Relaxed structures: RbLi2F3

Films of RbLi2F3 with (100) faces were cut to different thicknesses. Each has the bulk's composition, and bare surfaces. Indices refer to the conventional cell of the ordered crystal (I4/mmm). The in-plane lattice was held at the bulk's, and all atoms relaxed.

RbLi2F3 (I4/mmm), relaxed in HSE06:
{"group": "I4/mmm", "cell": {"a": 3.876, "c": 9.901}, "sites": [["F", "2b", 0, 0, 0.5], ["F", "4d", 0, 0.5, 0.25], ["Li", "4e", 0, 0, 0.3083], ["Rb", "2a", 0, 0, 0]]}

RbLi2F3 (I4/mmm), relaxed in r2SCAN+D3(BJ)-ATM:
{"group": "I4/mmm", "cell": {"a": 3.841, "c": 9.711}, "sites": [["F", "2b", 0, 0, 0.5], ["F", "4d", 0, 0.5, 0.25], ["Li", "4e", 0, 0, 0.3075], ["Rb", "2a", 0, 0, 0]]}

The (100) surface of RbLi2F3 (I4/mmm), 3.9 Å film, relaxed in HSE06:
12
Lattice="9.9005 0 0 0 3.8762 0 0 0 14.9257" pbc="T T F"
Rb 4.95 1.938 6.377
F 2.609 0 6.455
F 7.291 0 6.455
F 0 1.938 6.693
Li 1.785 1.938 6.682
Li 8.115 1.938 6.682
Li 3.165 0 8.243
F 4.95 0 8.233
Li 6.735 0 8.243
Rb 0 0 8.549
F 2.341 1.938 8.471
F 7.56 1.938 8.471

The (100) surface of RbLi2F3 (I4/mmm), 3.9 Å film, relaxed in PBEsol:
12
Lattice="9.8331 0 0 0 3.8513 0 0 0 14.9257" pbc="T T F"
F 2.608 0 6.461
F 7.226 0 6.461
Rb 4.917 1.926 6.453
F 0 1.926 6.649
Li 1.791 1.926 6.652
Li 8.042 1.926 6.652
Li 3.125 0 8.273
F 4.917 0 8.277
Li 6.708 0 8.273
Rb 0 0 8.472
F 2.309 1.926 8.465
F 7.524 1.926 8.465

The (100) surface of RbLi2F3 (I4/mmm), 3.9 Å film, relaxed in r2SCAN:
12
Lattice="9.7751 0 0 0 3.8574 0 0 0 14.9257" pbc="T T F"
Rb 4.888 1.929 6.428
F 2.579 0 6.466
F 7.196 0 6.466
F 0 1.929 6.648
Li 1.782 1.929 6.653
Li 7.993 1.929 6.653
Li 3.106 0 8.273
F 4.888 0 8.278
Li 6.669 0 8.273
Rb 0 0 8.498
F 2.309 1.929 8.459
F 7.466 1.929 8.459

The (100) surface of RbLi2F3 (I4/mmm), 3.9 Å film, relaxed in r2SCAN+D3(BJ)-ATM:
12
Lattice="9.7105 0 0 0 3.8408 0 0 0 14.9257" pbc="T T F"
Rb 4.855 1.92 6.431
F 2.566 0 6.465
F 7.144 0 6.465
F 0 1.92 6.635
Li 1.775 1.92 6.647
Li 7.936 1.92 6.647
Li 3.08 0 8.278
F 4.855 0 8.291
Li 6.63 0 8.278
Rb 0 0 8.495
F 2.289 1.92 8.46
F 7.422 1.92 8.46

The (100) surface of RbLi2F3 (I4/mmm), 5.8 Å film, relaxed in HSE06:
18
Lattice="9.9005 0 0 0 3.8762 0 0 0 16.8513" pbc="T T F"
Rb 4.95 1.938 6.425
F 2.664 0 6.491
F 7.236 0 6.491
F 0 1.938 6.538
Li 1.794 1.938 6.627
Li 8.107 1.938 6.627
Rb 0 0 8.426
Li 3.077 0 8.426
F 4.95 0 8.426
Li 6.823 0 8.426
F 2.436 1.938 8.426
F 7.465 1.938 8.426
Li 1.794 1.938 10.224
Li 8.107 1.938 10.224
F 0 1.938 10.314
F 2.664 0 10.36
F 7.236 0 10.36
Rb 4.95 1.938 10.427

The (100) surface of RbLi2F3 (I4/mmm), 5.8 Å film, relaxed in PBEsol:
18
Lattice="9.8331 0 0 0 3.8513 0 0 0 16.8513" pbc="T T F"
F 2.658 0 6.488
F 7.175 0 6.488
Rb 4.917 1.926 6.467
F 0 1.926 6.554
Li 1.795 1.926 6.615
Li 8.038 1.926 6.615
Rb 0 0 8.426
Li 3.049 0 8.426
F 4.917 0 8.426
Li 6.784 0 8.426
F 2.436 1.926 8.426
F 7.397 1.926 8.426
Li 1.795 1.926 10.236
Li 8.038 1.926 10.236
F 0 1.926 10.297
F 2.658 0 10.364
F 7.175 0 10.364
Rb 4.917 1.926 10.385

The (100) surface of RbLi2F3 (I4/mmm), 5.8 Å film, relaxed in r2SCAN:
18
Lattice="9.7751 0 0 0 3.8574 0 0 0 16.8513" pbc="T T F"
F 2.624 0 6.499
F 7.151 0 6.499
F 0 1.929 6.539
Rb 4.888 1.929 6.451
Li 1.787 1.929 6.618
Li 7.988 1.929 6.618
Rb 0 0 8.426
Li 3.027 0 8.426
F 4.888 0 8.426
Li 6.748 0 8.426
F 2.428 1.929 8.426
F 7.348 1.929 8.426
Li 1.787 1.929 10.233
Li 7.988 1.929 10.233
F 0 1.929 10.313
F 2.624 0 10.352
F 7.151 0 10.352
Rb 4.888 1.929 10.4

The (100) surface of RbLi2F3 (I4/mmm), 5.8 Å film, relaxed in r2SCAN+D3(BJ)-ATM:
18
Lattice="9.7105 0 0 0 3.8408 0 0 0 16.8513" pbc="T T F"
Rb 4.855 1.92 6.45
F 2.607 0 6.497
F 7.103 0 6.497
F 0 1.92 6.533
Li 1.779 1.92 6.616
Li 7.931 1.92 6.616
Rb 0 0 8.426
Li 3.005 0 8.426
F 4.855 0 8.426
Li 6.705 0 8.426
F 2.411 1.92 8.426
F 7.3 1.92 8.426
Li 1.779 1.92 10.236
Li 7.931 1.92 10.236
F 0 1.92 10.318
F 2.607 0 10.354
F 7.103 0 10.354
Rb 4.855 1.92 10.402

The (100) surface of RbLi2F3 (I4/mmm), 7.7 Å film, relaxed in HSE06:
24
Lattice="9.9005 0 0 0 3.8762 0 0 0 18.777" pbc="T T F"
Rb 4.95 1.938 6.394
F 2.636 0 6.481
F 7.264 0 6.481
F 0 1.938 6.562
Li 1.794 1.938 6.64
Li 8.107 1.938 6.64
F 4.95 0 8.349
Rb 0 0 8.426
Li 3.067 0 8.383
Li 6.834 0 8.383
F 2.441 1.938 8.437
F 7.46 1.938 8.437
F 2.51 0 10.34
F 7.391 0 10.34
F 0 1.938 10.428
Li 1.883 1.938 10.394
Rb 4.95 1.938 10.351
Li 8.017 1.938 10.394
Li 3.156 0 12.137
Li 6.744 0 12.137
F 4.95 0 12.215
F 2.314 1.938 12.296
F 7.586 1.938 12.296
Rb 0 0 12.383

The (100) surface of RbLi2F3 (I4/mmm), 7.7 Å film, relaxed in PBEsol:
24
Lattice="9.8331 0 0 0 3.8513 0 0 0 18.777" pbc="T T F"
F 2.635 0 6.485
F 7.198 0 6.485
Rb 4.917 1.926 6.461
F 0 1.926 6.572
Li 1.798 1.926 6.627
Li 8.035 1.926 6.627
Rb 0 0 8.415
Li 3.04 0 8.398
F 4.917 0 8.38
Li 6.793 0 8.398
F 2.434 1.926 8.438
F 7.399 1.926 8.438
F 2.482 0 10.339
F 7.351 0 10.339
F 0 1.926 10.397
Li 1.876 1.926 10.379
Rb 4.917 1.926 10.362
Li 7.957 1.926 10.379
Li 3.119 0 12.15
Li 6.714 0 12.15
F 4.917 0 12.205
Rb 0 0 12.315
F 2.282 1.926 12.292
F 7.551 1.926 12.292

The (100) surface of RbLi2F3 (I4/mmm), 7.7 Å film, relaxed in r2SCAN:
24
Lattice="9.7751 0 0 0 3.8574 0 0 0 18.777" pbc="T T F"
Rb 4.888 1.929 6.438
F 2.601 0 6.497
F 7.174 0 6.497
F 0 1.929 6.552
Li 1.788 1.929 6.63
Li 7.987 1.929 6.63
Rb 0 0 8.415
Li 3.019 0 8.401
F 4.888 0 8.373
Li 6.756 0 8.401
F 2.424 1.929 8.44
F 7.352 1.929 8.44
F 2.464 0 10.337
F 7.311 0 10.337
F 0 1.929 10.404
Li 1.868 1.929 10.376
Rb 4.888 1.929 10.362
Li 7.907 1.929 10.376
Li 3.099 0 12.147
Li 6.676 0 12.147
F 4.888 0 12.225
Rb 0 0 12.339
F 2.286 1.929 12.28
F 7.489 1.929 12.28

The (100) surface of RbLi2F3 (I4/mmm), 7.7 Å film, relaxed in r2SCAN+D3(BJ)-ATM:
24
Lattice="9.7105 0 0 0 3.8408 0 0 0 18.777" pbc="T T F"
Rb 4.855 1.92 6.442
F 2.587 0 6.498
F 7.124 0 6.498
F 0 1.92 6.545
Li 1.781 1.92 6.629
Li 7.929 1.92 6.629
Rb 0 0 8.413
Li 2.998 0 8.405
F 4.855 0 8.38
Li 6.713 0 8.405
F 2.407 1.92 8.441
F 7.304 1.92 8.441
F 2.449 0 10.336
F 7.262 0 10.336
F 0 1.92 10.397
Li 1.857 1.92 10.372
Rb 4.855 1.92 10.364
Li 7.853 1.92 10.372
Li 3.074 0 12.148
Li 6.637 0 12.148
F 4.855 0 12.232
Rb 0 0 12.335
F 2.269 1.92 12.279
F 7.442 1.92 12.279

The (100) surface of RbLi2F3 (I4/mmm), 9.6 Å film, relaxed in HSE06:
30
Lattice="9.9005 0 0 0 3.8762 0 0 0 20.7026" pbc="T T F"
Rb 4.95 1.938 6.401
F 2.638 0 6.48
F 7.262 0 6.48
F 0 1.938 6.538
Li 1.796 1.938 6.63
Li 8.104 1.938 6.63
Rb 0 0 8.398
Li 3.067 0 8.39
F 4.95 0 8.363
Li 6.834 0 8.39
F 2.456 1.938 8.428
F 7.444 1.938 8.428
F 2.519 0 10.351
F 7.382 0 10.351
F 0 1.938 10.351
Li 1.894 1.938 10.351
Rb 4.95 1.938 10.351
Li 8.006 1.938 10.351
Rb 0 0 12.304
Li 3.067 0 12.313
F 4.95 0 12.339
Li 6.834 0 12.313
F 2.456 1.938 12.275
F 7.444 1.938 12.275
Li 1.796 1.938 14.073
Li 8.104 1.938 14.073
F 2.638 0 14.223
F 7.262 0 14.223
F 0 1.938 14.164
Rb 4.95 1.938 14.302

The (100) surface of RbLi2F3 (I4/mmm), 9.6 Å film, relaxed in PBEsol:
30
Lattice="9.8331 0 0 0 3.8513 0 0 0 20.7026" pbc="T T F"
F 2.637 0 6.487
F 7.196 0 6.487
Rb 4.917 1.926 6.464
F 0 1.926 6.564
Li 1.798 1.926 6.625
Li 8.035 1.926 6.625
Rb 0 0 8.409
Li 3.039 0 8.405
F 4.917 0 8.392
Li 6.794 0 8.405
F 2.449 1.926 8.434
F 7.385 1.926 8.434
F 2.494 0 10.351
F 7.339 0 10.351
F 0 1.926 10.351
Li 1.884 1.926 10.351
Rb 4.917 1.926 10.351
Li 7.949 1.926 10.351
Rb 0 0 12.294
Li 3.039 0 12.298
F 4.917 0 12.311
Li 6.794 0 12.298
F 2.449 1.926 12.268
F 7.385 1.926 12.268
F 0 1.926 14.139
Li 1.798 1.926 14.078
Li 8.035 1.926 14.078
F 2.637 0 14.216
F 7.196 0 14.216
Rb 4.917 1.926 14.238

The (100) surface of RbLi2F3 (I4/mmm), 9.6 Å film, relaxed in r2SCAN:
30
Lattice="9.7751 0 0 0 3.8574 0 0 0 20.7026" pbc="T T F"
Rb 4.888 1.929 6.44
F 2.602 0 6.499
F 7.173 0 6.499
F 0 1.929 6.542
Li 1.789 1.929 6.628
Li 7.986 1.929 6.628
Rb 0 0 8.404
Li 3.018 0 8.408
F 4.888 0 8.382
Li 6.757 0 8.408
F 2.437 1.929 8.437
F 7.338 1.929 8.437
F 2.476 0 10.351
F 7.299 0 10.351
F 0 1.929 10.351
Li 1.876 1.929 10.351
Rb 4.888 1.929 10.351
Li 7.899 1.929 10.351
Rb 0 0 12.299
Li 3.018 0 12.295
F 4.888 0 12.321
Li 6.757 0 12.295
F 2.437 1.929 12.265
F 7.338 1.929 12.265
Li 1.789 1.929 14.075
Li 7.986 1.929 14.075
F 2.602 0 14.204
F 7.173 0 14.204
F 0 1.929 14.161
Rb 4.888 1.929 14.262

The (100) surface of RbLi2F3 (I4/mmm), 9.6 Å film, relaxed in r2SCAN+D3(BJ)-ATM:
30
Lattice="9.7105 0 0 0 3.8408 0 0 0 20.7026" pbc="T T F"
Rb 4.855 1.92 6.446
F 2.588 0 6.503
F 7.123 0 6.503
F 0 1.92 6.54
Li 1.782 1.92 6.631
Li 7.929 1.92 6.631
Rb 0 0 8.407
Li 2.996 0 8.415
F 4.855 0 8.388
Li 6.714 0 8.415
F 2.419 1.92 8.442
F 7.291 1.92 8.442
F 2.459 0 10.351
F 7.251 0 10.351
F 0 1.92 10.351
Li 1.865 1.92 10.351
Rb 4.855 1.92 10.351
Li 7.846 1.92 10.351
Rb 0 0 12.296
Li 2.996 0 12.288
F 4.855 0 12.314
Li 6.714 0 12.288
F 2.419 1.92 12.261
F 7.291 1.92 12.261
Li 1.782 1.92 14.072
Li 7.929 1.92 14.072
F 2.588 0 14.2
F 7.123 0 14.2
F 0 1.92 14.163
Rb 4.855 1.92 14.257
